Relaxed structures from a DFT study of Mn at the Σ11 (332)[1-10] symmetric tilt grain boundary in fcc Cu

They can include metastable forms and reference structures, such as a clean host or a free molecule. Learned potentials proposed many of the starting structures, and made any amorphous part.

A slab (Cu247Mn, net moment 4.3 μB), relaxed in r2SCAN with the first 40 atoms held:
248
Lattice="10.1135 0 0 5.0567 11.8591 0 0 0 36.2" pbc="T T F"
Cu 3.795 3.041 16.538
Cu 6.323 3.041 16.538
Cu 8.852 3.041 16.538
Cu 11.379 3.041 16.538
Cu 2.531 0.816 16.65
Cu 5.059 0.816 16.65
Cu 7.587 0.816 16.65
Cu 10.115 0.816 16.65
Cu 6.323 10.397 17.02
Cu 8.852 10.397 17.02
Cu 11.379 10.397 17.02
Cu 13.908 10.397 17.02
Cu 3.795 6.149 17.54
Cu 6.323 6.149 17.54
Cu 8.852 6.149 17.54
Cu 11.379 6.149 17.54
Cu 5.059 8.313 17.496
Cu 7.587 8.313 17.496
Cu 10.115 8.313 17.496
Cu 12.644 8.313 17.496
Cu 1.266 0.22 18.663
Cu 3.795 0.22 18.663
Cu 6.323 0.22 18.663
Cu 8.852 0.22 18.663
Cu 2.531 2.384 18.707
Cu 5.059 2.384 18.707
Cu 7.587 2.384 18.707
Cu 10.115 2.384 18.707
Cu 3.795 4.467 19.183
Cu 6.323 4.467 19.183
Cu 8.852 4.467 19.183
Cu 11.379 4.467 19.183
Cu 5.059 6.745 19.553
Cu 7.587 6.745 19.553
Cu 10.115 6.745 19.553
Cu 12.644 6.745 19.553
Cu 6.323 8.971 19.665
Cu 8.852 8.971 19.665
Cu 11.379 8.971 19.665
Cu 13.908 8.971 19.665
Cu 6.318 11.564 6.494
Cu 8.847 11.563 6.492
Cu 11.375 11.562 6.494
Cu 13.904 11.563 6.493
Cu 5.055 9.448 6.793
Cu 7.583 9.448 6.793
Cu 10.112 9.447 6.794
Cu 12.64 9.448 6.794
Cu 3.791 7.311 7.144
Cu 6.32 7.311 7.144
Cu 8.848 7.311 7.144
Cu 11.376 7.311 7.145
Cu 2.527 5.164 7.496
Cu 5.056 5.165 7.497
Cu 7.584 5.165 7.496
Cu 10.112 5.165 7.496
Cu 3.792 3.02 7.848
Cu 6.32 3.02 7.849
Cu 8.849 3.02 7.847
Cu 11.377 3.02 7.848
Cu 2.528 0.906 8.237
Cu 5.056 0.906 8.237
Cu 7.584 0.906 8.237
Cu 10.112 0.906 8.237
Cu 6.321 10.574 8.699
Cu 8.85 10.574 8.698
Cu 11.378 10.574 8.699
Cu 13.906 10.574 8.698
Cu 5.058 8.391 9.036
Cu 7.586 8.391 9.036
Cu 10.114 8.39 9.036
Cu 12.643 8.39 9.036
Cu 3.793 6.219 9.39
Cu 6.321 6.219 9.391
Cu 8.85 6.219 9.39
Cu 11.378 6.218 9.391
Cu 2.53 4.052 9.753
Cu 5.058 4.052 9.753
Cu 7.587 4.052 9.753
Cu 10.115 4.052 9.753
Cu 1.266 1.911 10.166
Cu 3.795 1.911 10.166
Cu 6.323 1.911 10.166
Cu 8.852 1.911 10.166
Cu 5.06 11.649 10.59
Cu 7.588 11.649 10.589
Cu 10.117 11.649 10.589
Cu 12.645 11.649 10.589
Cu 6.324 9.474 10.935
Cu 8.853 9.474 10.934
Cu 11.381 9.474 10.935
Cu 13.91 9.474 10.935
Cu 5.06 7.298 11.286
Cu 7.589 7.298 11.285
Cu 10.117 7.298 11.286
Cu 12.645 7.298 11.286
Cu 3.796 5.125 11.653
Cu 6.325 5.125 11.653
Cu 8.853 5.125 11.653
Cu 11.382 5.125 11.653
Cu 2.531 2.976 12.062
Cu 5.059 2.976 12.062
Cu 7.587 2.976 12.062
Cu 10.115 2.976 12.062
Cu 1.265 0.861 12.522
Cu 3.793 0.861 12.522
Cu 6.322 0.861 12.522
Cu 8.85 0.861 12.523
Cu 10.114 10.546 12.85
Cu 12.642 10.546 12.85
Cu 5.057 10.546 12.85
Cu 7.585 10.546 12.85
Cu 3.792 8.378 13.186
Cu 6.32 8.378 13.187
Cu 8.849 8.378 13.186
Cu 11.377 8.378 13.186
Cu 5.057 6.207 13.544
Cu 7.585 6.207 13.544
Cu 10.113 6.207 13.545
Cu 12.642 6.207 13.545
Cu 3.794 4.03 13.945
Cu 6.322 4.03 13.944
Cu 8.85 4.029 13.945
Cu 11.379 4.029 13.944
Cu 2.53 1.956 14.467
Cu 5.058 1.956 14.467
Cu 7.586 1.956 14.467
Cu 10.115 1.955 14.467
Cu 6.323 11.605 14.766
Cu 8.851 11.605 14.766
Cu 11.38 11.605 14.766
Cu 13.908 11.605 14.766
Cu 5.059 9.427 15.109
Cu 7.587 9.427 15.109
Cu 10.115 9.427 15.108
Cu 12.643 9.427 15.109
Cu 3.795 7.3 15.439
Cu 6.324 7.3 15.439
Cu 8.852 7.3 15.439
Cu 11.38 7.301 15.439
Cu 2.531 5.069 15.775
Cu 5.059 5.069 15.775
Cu 7.588 5.069 15.775
Cu 10.116 5.069 15.775
Cu 5.06 10.999 20.43
Cu 7.588 10.999 20.43
Cu 10.117 10.999 20.43
Cu 12.644 10.999 20.429
Cu 1.268 1.371 20.762
Cu 3.797 1.372 20.765
Cu 6.325 1.372 20.766
Cu 8.853 1.372 20.765
Cu 2.531 3.499 21.095
Cu 5.06 3.499 21.097
Cu 7.588 3.499 21.096
Cu 10.116 3.499 21.095
Cu 3.796 5.677 21.437
Cu 6.324 5.678 21.438
Cu 8.852 5.677 21.437
Cu 11.381 5.677 21.436
Cu 5.061 7.891 21.732
Cu 7.587 7.891 21.732
Cu 10.117 7.888 21.736
Cu 12.645 7.888 21.735
Cu 6.324 9.961 22.261
Cu 8.853 9.962 22.262
Cu 11.38 9.961 22.262
Cu 13.907 9.962 22.262
Cu 2.53 0.28 22.66
Cu 5.059 0.281 22.661
Cu 7.586 0.28 22.661
Cu 10.114 0.28 22.661
Cu 1.265 2.447 23.011
Cu 3.793 2.451 23.02
Cu 6.322 2.452 23.021
Cu 8.851 2.451 23.021
Cu 2.531 4.619 23.352
Cu 5.058 4.619 23.357
Cu 7.588 4.62 23.357
Cu 10.115 4.619 23.352
Cu 3.8 6.798 23.674
Cu 6.324 6.796 23.678
Cu 8.847 6.799 23.674
Cu 11.38 6.794 23.679
Cu 5.06 8.909 24.143
Cu 7.59 8.909 24.144
Cu 10.118 8.906 24.148
Cu 12.645 8.905 24.148
Cu 6.327 11.058 24.551
Cu 8.857 11.058 24.552
Cu 11.383 11.056 24.554
Cu 13.91 11.057 24.552
Cu 2.535 1.369 24.921
Cu 5.063 1.371 24.922
Cu 7.59 1.371 24.921
Cu 10.119 1.369 24.921
Cu 3.796 3.547 25.276
Cu 6.327 3.549 25.273
Cu 8.858 3.547 25.276
Cu 11.384 3.54 25.261
Cu 2.546 5.732 25.605
Cu 5.067 5.73 25.612
Cu 7.587 5.73 25.612
Cu 10.107 5.732 25.605
Cu 3.8 7.849 26.045
Cu 6.326 7.85 26.041
Cu 8.851 7.849 26.044
Cu 11.383 7.834 26.05
Cu 5.062 9.989 26.452
Cu 7.589 9.989 26.452
Cu 10.121 9.981 26.456
Cu 12.644 9.981 26.456
Cu 1.268 0.292 26.816
Cu 3.802 0.285 26.815
Cu 6.324 0.29 26.817
Cu 8.847 0.285 26.814
Cu 2.547 2.45 27.18
Cu 10.104 2.45 27.179
Cu 5.066 2.46 27.173
Cu 7.584 2.46 27.173
Cu 3.826 4.649 27.508
Cu 8.824 4.65 27.509
Cu 6.325 4.652 27.505
Mn 11.382 4.66 27.57
Cu 5.063 6.85 27.976
Cu 7.585 6.85 27.977
Cu 10.106 6.876 27.998
Cu 12.655 6.876 27.998
Cu 6.324 8.965 28.361
Cu 8.843 8.977 28.365
Cu 11.381 8.974 28.372
Cu 13.919 8.977 28.366
Cu 5.063 11.112 28.714
Cu 7.584 11.112 28.715
Cu 10.115 11.104 28.717
Cu 12.646 11.104 28.717
Cu 1.267 1.396 29.067
Cu 3.802 1.382 29.07
Cu 6.324 1.382 29.07
Cu 8.846 1.383 29.068
Cu 5.066 3.518 29.419
Cu 7.58 3.518 29.417
Cu 2.542 3.51 29.479
Cu 10.105 3.51 29.477
Cu 3.792 5.631 29.712
Cu 6.323 5.635 29.713
Cu 8.854 5.632 29.712
Cu 11.38 5.668 29.792

A slab (Cu247Mn, net moment 4.4 μB), relaxed in r2SCAN with the first 40 atoms held:
248
Lattice="10.1135 0 0 5.0567 11.8591 0 0 0 36.2" pbc="T T F"
Cu 3.795 3.041 16.538
Cu 6.323 3.041 16.538
Cu 8.852 3.041 16.538
Cu 11.379 3.041 16.538
Cu 2.531 0.816 16.65
Cu 5.059 0.816 16.65
Cu 7.587 0.816 16.65
Cu 10.115 0.816 16.65
Cu 6.323 10.397 17.02
Cu 8.852 10.397 17.02
Cu 11.379 10.397 17.02
Cu 13.908 10.397 17.02
Cu 3.795 6.149 17.54
Cu 6.323 6.149 17.54
Cu 8.852 6.149 17.54
Cu 11.379 6.149 17.54
Cu 5.059 8.313 17.496
Cu 7.587 8.313 17.496
Cu 10.115 8.313 17.496
Cu 12.644 8.313 17.496
Cu 1.266 0.22 18.663
Cu 3.795 0.22 18.663
Cu 6.323 0.22 18.663
Cu 8.852 0.22 18.663
Cu 2.531 2.384 18.707
Cu 5.059 2.384 18.707
Cu 7.587 2.384 18.707
Cu 10.115 2.384 18.707
Cu 3.795 4.467 19.183
Cu 6.323 4.467 19.183
Cu 8.852 4.467 19.183
Cu 11.379 4.467 19.183
Cu 5.059 6.745 19.553
Cu 7.587 6.745 19.553
Cu 10.115 6.745 19.553
Cu 12.644 6.745 19.553
Cu 6.323 8.971 19.665
Cu 8.852 8.971 19.665
Cu 11.379 8.971 19.665
Cu 13.908 8.971 19.665
Cu 6.32 11.563 6.493
Cu 8.849 11.563 6.492
Cu 11.377 11.562 6.494
Cu 13.905 11.562 6.492
Cu 5.057 9.447 6.793
Cu 7.585 9.447 6.793
Cu 10.113 9.447 6.794
Cu 12.642 9.447 6.794
Cu 3.793 7.31 7.144
Cu 6.321 7.31 7.144
Cu 8.849 7.31 7.144
Cu 11.377 7.31 7.144
Cu 2.528 5.164 7.496
Cu 5.057 5.164 7.497
Cu 7.585 5.164 7.497
Cu 10.113 5.164 7.496
Cu 3.793 3.02 7.848
Cu 6.321 3.019 7.848
Cu 8.85 3.02 7.848
Cu 11.378 3.02 7.848
Cu 2.529 0.905 8.236
Cu 5.057 0.905 8.237
Cu 7.585 0.905 8.237
Cu 10.114 0.905 8.236
Cu 6.322 10.573 8.699
Cu 8.85 10.574 8.698
Cu 11.379 10.573 8.699
Cu 13.907 10.574 8.698
Cu 5.059 8.39 9.036
Cu 7.587 8.39 9.036
Cu 10.115 8.39 9.036
Cu 12.644 8.389 9.036
Cu 3.794 6.218 9.39
Cu 6.322 6.218 9.391
Cu 8.85 6.218 9.39
Cu 11.379 6.218 9.39
Cu 2.531 4.051 9.753
Cu 5.059 4.052 9.753
Cu 7.587 4.051 9.753
Cu 10.116 4.051 9.753
Cu 1.267 1.91 10.166
Cu 3.795 1.91 10.166
Cu 6.324 1.91 10.166
Cu 8.852 1.91 10.166
Cu 5.061 11.649 10.589
Cu 7.589 11.649 10.59
Cu 10.117 11.649 10.589
Cu 12.646 11.649 10.59
Cu 6.325 9.473 10.935
Cu 8.853 9.473 10.934
Cu 11.382 9.473 10.935
Cu 13.91 9.473 10.934
Cu 5.061 7.297 11.285
Cu 7.589 7.297 11.286
Cu 10.117 7.297 11.285
Cu 12.646 7.297 11.286
Cu 3.797 5.125 11.653
Cu 6.325 5.125 11.653
Cu 8.853 5.125 11.653
Cu 11.382 5.125 11.653
Cu 2.531 2.975 12.062
Cu 5.059 2.976 12.062
Cu 7.588 2.975 12.062
Cu 10.116 2.975 12.061
Cu 1.265 0.861 12.522
Cu 3.794 0.861 12.522
Cu 6.322 0.861 12.522
Cu 8.85 0.861 12.522
Cu 5.057 10.546 12.85
Cu 7.586 10.546 12.85
Cu 10.114 10.546 12.85
Cu 12.642 10.546 12.85
Cu 3.792 8.378 13.186
Cu 6.32 8.378 13.186
Cu 8.849 8.378 13.186
Cu 11.377 8.378 13.186
Cu 5.057 6.207 13.544
Cu 7.585 6.207 13.545
Cu 10.114 6.207 13.544
Cu 12.642 6.207 13.545
Cu 3.794 4.029 13.944
Cu 6.322 4.029 13.944
Cu 8.851 4.029 13.944
Cu 11.379 4.029 13.944
Cu 2.53 1.956 14.467
Cu 5.058 1.956 14.467
Cu 7.587 1.956 14.467
Cu 10.115 1.956 14.467
Cu 6.323 11.605 14.766
Cu 8.851 11.605 14.766
Cu 11.38 11.606 14.766
Cu 13.908 11.605 14.766
Cu 5.059 9.428 15.108
Cu 7.587 9.427 15.109
Cu 10.116 9.427 15.108
Cu 12.644 9.427 15.109
Cu 3.796 7.3 15.439
Cu 6.324 7.3 15.439
Cu 8.852 7.3 15.439
Cu 11.381 7.3 15.439
Cu 2.531 5.068 15.775
Cu 5.059 5.069 15.775
Cu 7.588 5.068 15.775
Cu 10.116 5.069 15.775
Cu 5.06 10.995 20.425
Cu 7.588 10.999 20.43
Cu 10.116 10.999 20.43
Cu 12.644 10.999 20.429
Cu 1.268 1.37 20.765
Cu 3.797 1.37 20.767
Cu 6.325 1.37 20.767
Cu 8.853 1.37 20.765
Cu 2.532 3.497 21.094
Cu 5.06 3.497 21.095
Cu 7.588 3.497 21.094
Cu 10.116 3.497 21.094
Cu 3.797 5.677 21.433
Cu 6.323 5.677 21.433
Cu 8.853 5.676 21.437
Cu 11.381 5.676 21.436
Cu 5.06 7.886 21.735
Cu 7.59 7.886 21.736
Cu 10.117 7.886 21.737
Cu 12.644 7.886 21.736
Cu 6.324 9.959 22.259
Cu 8.853 9.96 22.262
Cu 11.38 9.96 22.262
Cu 13.908 9.959 22.259
Cu 2.53 0.278 22.664
Cu 5.059 0.278 22.663
Cu 7.587 0.278 22.664
Cu 10.115 0.272 22.652
Cu 1.266 2.448 23.016
Cu 3.793 2.448 23.02
Cu 6.323 2.448 23.02
Cu 8.85 2.448 23.016
Cu 2.535 4.621 23.347
Cu 7.583 4.62 23.347
Cu 5.059 4.618 23.351
Cu 10.116 4.617 23.353
Cu 3.795 6.792 23.677
Cu 6.324 6.792 23.677
Cu 8.853 6.789 23.682
Cu 11.38 6.789 23.683
Cu 5.061 8.903 24.14
Cu 7.591 8.904 24.142
Cu 10.118 8.903 24.145
Cu 12.645 8.904 24.143
Cu 6.329 11.05 24.551
Cu 8.856 11.054 24.555
Cu 11.384 11.054 24.556
Cu 13.911 11.05 24.551
Cu 2.533 1.369 24.928
Cu 5.063 1.368 24.923
Cu 7.593 1.368 24.928
Cu 10.12 1.359 24.908
Cu 3.804 3.549 25.267
Cu 6.324 3.549 25.267
Cu 8.844 3.553 25.263
Cu 11.397 3.554 25.262
Cu 2.54 5.726 25.612
Cu 5.064 5.726 25.611
Cu 7.588 5.725 25.612
Cu 10.121 5.713 25.62
Cu 3.799 7.843 26.038
Cu 6.327 7.843 26.038
Cu 8.858 7.835 26.041
Cu 11.381 7.835 26.042
Cu 5.063 9.978 26.451
Cu 7.598 9.97 26.452
Cu 10.119 9.977 26.457
Cu 12.641 9.971 26.453
Cu 1.285 0.268 26.821
Cu 3.803 0.283 26.821
Cu 6.32 0.284 26.82
Cu 8.839 0.268 26.821
Cu 2.561 2.461 27.177
Cu 5.063 2.463 27.169
Cu 7.564 2.461 27.177
Mn 10.119 2.459 27.223
Cu 3.803 4.654 27.505
Cu 6.321 4.654 27.504
Cu 8.842 4.677 27.519
Cu 11.396 4.677 27.518
Cu 5.062 6.844 27.97
Cu 10.118 6.848 27.979
Cu 7.583 6.852 27.974
Cu 12.654 6.852 27.974
Cu 6.322 8.962 28.361
Cu 8.854 8.954 28.367
Cu 11.383 8.953 28.368
Cu 13.915 8.962 28.362
Cu 5.061 11.107 28.713
Cu 7.597 11.091 28.718
Cu 10.118 11.093 28.722
Cu 12.639 11.091 28.718
Cu 1.284 1.371 29.128
Cu 3.805 1.38 29.07
Cu 6.319 1.381 29.069
Cu 8.84 1.371 29.129
Cu 2.527 3.526 29.412
Cu 5.062 3.523 29.41
Cu 7.596 3.526 29.411
Cu 10.118 3.533 29.5
Cu 3.798 5.638 29.714
Cu 6.325 5.637 29.714
Cu 8.85 5.659 29.725
Cu 11.386 5.657 29.724

A slab (Cu247Mn, net moment 4.5 μB), relaxed in r2SCAN with the first 40 atoms held:
248
Lattice="10.1135 0 0 5.0567 11.8591 0 0 0 36.2" pbc="T T F"
Cu 3.795 3.041 16.538
Cu 6.323 3.041 16.538
Cu 8.852 3.041 16.538
Cu 11.379 3.041 16.538
Cu 2.531 0.816 16.65
Cu 5.059 0.816 16.65
Cu 7.587 0.816 16.65
Cu 10.115 0.816 16.65
Cu 6.323 10.397 17.02
Cu 8.852 10.397 17.02
Cu 11.379 10.397 17.02
Cu 13.908 10.397 17.02
Cu 3.795 6.149 17.54
Cu 6.323 6.149 17.54
Cu 8.852 6.149 17.54
Cu 11.379 6.149 17.54
Cu 5.059 8.313 17.496
Cu 7.587 8.313 17.496
Cu 10.115 8.313 17.496
Cu 12.644 8.313 17.496
Cu 1.266 0.22 18.663
Cu 3.795 0.22 18.663
Cu 6.323 0.22 18.663
Cu 8.852 0.22 18.663
Cu 2.531 2.384 18.707
Cu 5.059 2.384 18.707
Cu 7.587 2.384 18.707
Cu 10.115 2.384 18.707
Cu 3.795 4.467 19.183
Cu 6.323 4.467 19.183
Cu 8.852 4.467 19.183
Cu 11.379 4.467 19.183
Cu 5.059 6.745 19.553
Cu 7.587 6.745 19.553
Cu 10.115 6.745 19.553
Cu 12.644 6.745 19.553
Cu 6.323 8.971 19.665
Cu 8.852 8.971 19.665
Cu 11.379 8.971 19.665
Cu 13.908 8.971 19.665
Cu 6.321 11.563 6.495
Cu 8.849 11.563 6.495
Cu 11.378 11.563 6.495
Cu 13.906 11.563 6.495
Cu 5.057 9.448 6.797
Cu 7.585 9.448 6.797
Cu 10.114 9.448 6.796
Cu 12.642 9.448 6.797
Cu 3.793 7.311 7.147
Cu 6.321 7.311 7.147
Cu 8.85 7.311 7.147
Cu 11.378 7.311 7.146
Cu 2.529 5.165 7.499
Cu 5.057 5.165 7.499
Cu 7.585 5.165 7.499
Cu 10.114 5.165 7.499
Cu 3.793 3.021 7.85
Cu 6.322 3.021 7.85
Cu 8.85 3.021 7.85
Cu 11.378 3.021 7.85
Cu 2.529 0.906 8.238
Cu 5.057 0.906 8.238
Cu 7.586 0.906 8.238
Cu 10.114 0.906 8.238
Cu 6.322 10.575 8.7
Cu 8.851 10.575 8.7
Cu 11.379 10.575 8.7
Cu 13.907 10.575 8.7
Cu 5.059 8.391 9.038
Cu 7.587 8.391 9.038
Cu 10.116 8.391 9.038
Cu 12.644 8.391 9.038
Cu 3.794 6.219 9.392
Cu 6.322 6.219 9.393
Cu 8.851 6.219 9.392
Cu 11.379 6.219 9.392
Cu 2.531 4.052 9.755
Cu 5.059 4.052 9.755
Cu 7.588 4.052 9.755
Cu 10.116 4.052 9.755
Cu 1.267 1.911 10.167
Cu 3.796 1.911 10.167
Cu 6.324 1.911 10.167
Cu 8.852 1.911 10.167
Cu 5.061 11.649 10.591
Cu 7.589 11.649 10.591
Cu 10.118 11.649 10.591
Cu 12.646 11.649 10.591
Cu 6.325 9.474 10.936
Cu 8.854 9.474 10.936
Cu 11.382 9.474 10.936
Cu 13.91 9.474 10.936
Cu 5.061 7.298 11.287
Cu 7.589 7.298 11.287
Cu 10.118 7.298 11.287
Cu 12.646 7.298 11.287
Cu 3.797 5.125 11.654
Cu 6.325 5.125 11.654
Cu 8.854 5.125 11.654
Cu 11.382 5.125 11.654
Cu 2.531 2.976 12.062
Cu 5.059 2.976 12.062
Cu 7.588 2.976 12.063
Cu 10.116 2.976 12.063
Cu 1.265 0.861 12.523
Cu 3.794 0.861 12.523
Cu 6.322 0.861 12.523
Cu 8.851 0.861 12.523
Cu 5.057 10.546 12.851
Cu 7.586 10.546 12.851
Cu 10.114 10.546 12.851
Cu 12.642 10.546 12.851
Cu 3.792 8.378 13.187
Cu 6.321 8.378 13.187
Cu 8.849 8.378 13.187
Cu 11.377 8.378 13.187
Cu 5.057 6.207 13.545
Cu 7.585 6.207 13.546
Cu 10.114 6.207 13.545
Cu 12.642 6.207 13.545
Cu 3.794 4.03 13.945
Cu 6.322 4.03 13.945
Cu 8.851 4.03 13.945
Cu 11.379 4.03 13.945
Cu 2.53 1.956 14.467
Cu 5.058 1.956 14.467
Cu 7.587 1.956 14.468
Cu 10.115 1.956 14.467
Cu 6.323 11.606 14.767
Cu 8.851 11.606 14.766
Cu 11.38 11.605 14.766
Cu 13.908 11.606 14.767
Cu 5.059 9.427 15.109
Cu 7.587 9.427 15.109
Cu 10.115 9.427 15.109
Cu 12.644 9.428 15.109
Cu 3.795 7.3 15.439
Cu 6.324 7.3 15.439
Cu 8.852 7.3 15.439
Cu 11.381 7.301 15.439
Cu 2.531 5.069 15.775
Cu 5.059 5.069 15.775
Cu 7.588 5.069 15.776
Cu 10.116 5.069 15.775
Cu 5.058 10.998 20.427
Cu 7.588 10.998 20.427
Cu 10.116 10.998 20.429
Cu 12.643 10.998 20.429
Cu 1.267 1.371 20.762
Cu 3.796 1.37 20.764
Cu 6.324 1.37 20.766
Cu 8.851 1.37 20.764
Cu 2.53 3.498 21.093
Cu 5.059 3.498 21.094
Cu 7.587 3.498 21.094
Cu 10.115 3.498 21.093
Cu 3.795 5.677 21.436
Cu 6.323 5.677 21.437
Cu 8.851 5.677 21.436
Cu 11.38 5.676 21.435
Cu 5.058 7.886 21.735
Cu 7.586 7.886 21.735
Cu 10.114 7.887 21.736
Cu 12.643 7.887 21.736
Cu 6.321 9.96 22.256
Cu 8.851 9.96 22.26
Cu 11.378 9.96 22.263
Cu 13.905 9.959 22.26
Cu 2.529 0.277 22.656
Cu 5.057 0.276 22.662
Cu 7.583 0.276 22.662
Cu 10.112 0.277 22.656
Cu 1.263 2.447 23.012
Cu 3.792 2.449 23.014
Cu 8.847 2.449 23.014
Cu 6.319 2.45 23.016
Cu 2.528 4.617 23.35
Cu 5.056 4.618 23.353
Cu 7.585 4.618 23.353
Cu 10.113 4.617 23.35
Cu 3.792 6.792 23.679
Cu 6.321 6.792 23.681
Cu 8.849 6.793 23.679
Cu 11.377 6.793 23.677
Cu 5.058 8.908 24.138
Cu 7.586 8.908 24.138
Cu 10.115 8.906 24.147
Cu 12.642 8.906 24.147
Cu 6.324 11.058 24.544
Cu 8.854 11.054 24.552
Cu 11.38 11.051 24.561
Cu 13.906 11.054 24.551
Cu 2.532 1.368 24.913
Cu 5.06 1.368 24.917
Cu 7.587 1.368 24.917
Cu 10.115 1.368 24.913
Cu 3.796 3.543 25.264
Cu 6.324 3.544 25.268
Cu 8.851 3.543 25.264
Cu 11.38 3.54 25.261
Cu 2.531 5.718 25.606
Cu 5.059 5.721 25.613
Cu 7.587 5.721 25.613
Cu 10.116 5.719 25.606
Cu 3.796 7.845 26.032
Cu 6.322 7.847 26.034
Cu 8.849 7.845 26.032
Cu 11.379 7.845 26.05
Cu 5.059 9.991 26.444
Cu 7.584 9.991 26.444
Cu 10.12 9.974 26.477
Cu 12.637 9.975 26.477
Cu 1.264 0.296 26.809
Cu 3.79 0.294 26.809
Cu 6.321 0.286 26.815
Cu 8.851 0.295 26.809
Cu 2.53 2.463 27.164
Cu 5.06 2.456 27.167
Cu 7.583 2.457 27.167
Cu 10.114 2.463 27.164
Cu 3.801 4.632 27.499
Cu 6.321 4.642 27.505
Cu 8.841 4.632 27.499
Cu 11.378 4.637 27.494
Cu 10.086 6.807 27.939
Cu 12.668 6.807 27.939
Cu 5.066 6.833 27.961
Cu 7.575 6.833 27.961
Cu 3.827 8.952 28.356
Cu 6.321 8.957 28.352
Cu 8.814 8.953 28.356
Mn 11.377 8.888 28.638
Cu 5.06 11.107 28.706
Cu 7.58 11.107 28.706
Cu 10.097 11.128 28.717
Cu 12.657 11.128 28.717
Cu 1.264 1.396 29.059
Cu 3.784 1.403 29.062
Cu 6.321 1.394 29.066
Cu 8.857 1.403 29.061
Cu 2.522 3.539 29.407
Cu 5.055 3.528 29.411
Cu 7.586 3.528 29.411
Cu 10.118 3.539 29.407
Cu 3.795 5.645 29.708
Cu 6.32 5.637 29.713
Cu 8.845 5.645 29.708
Cu 11.377 5.674 29.691
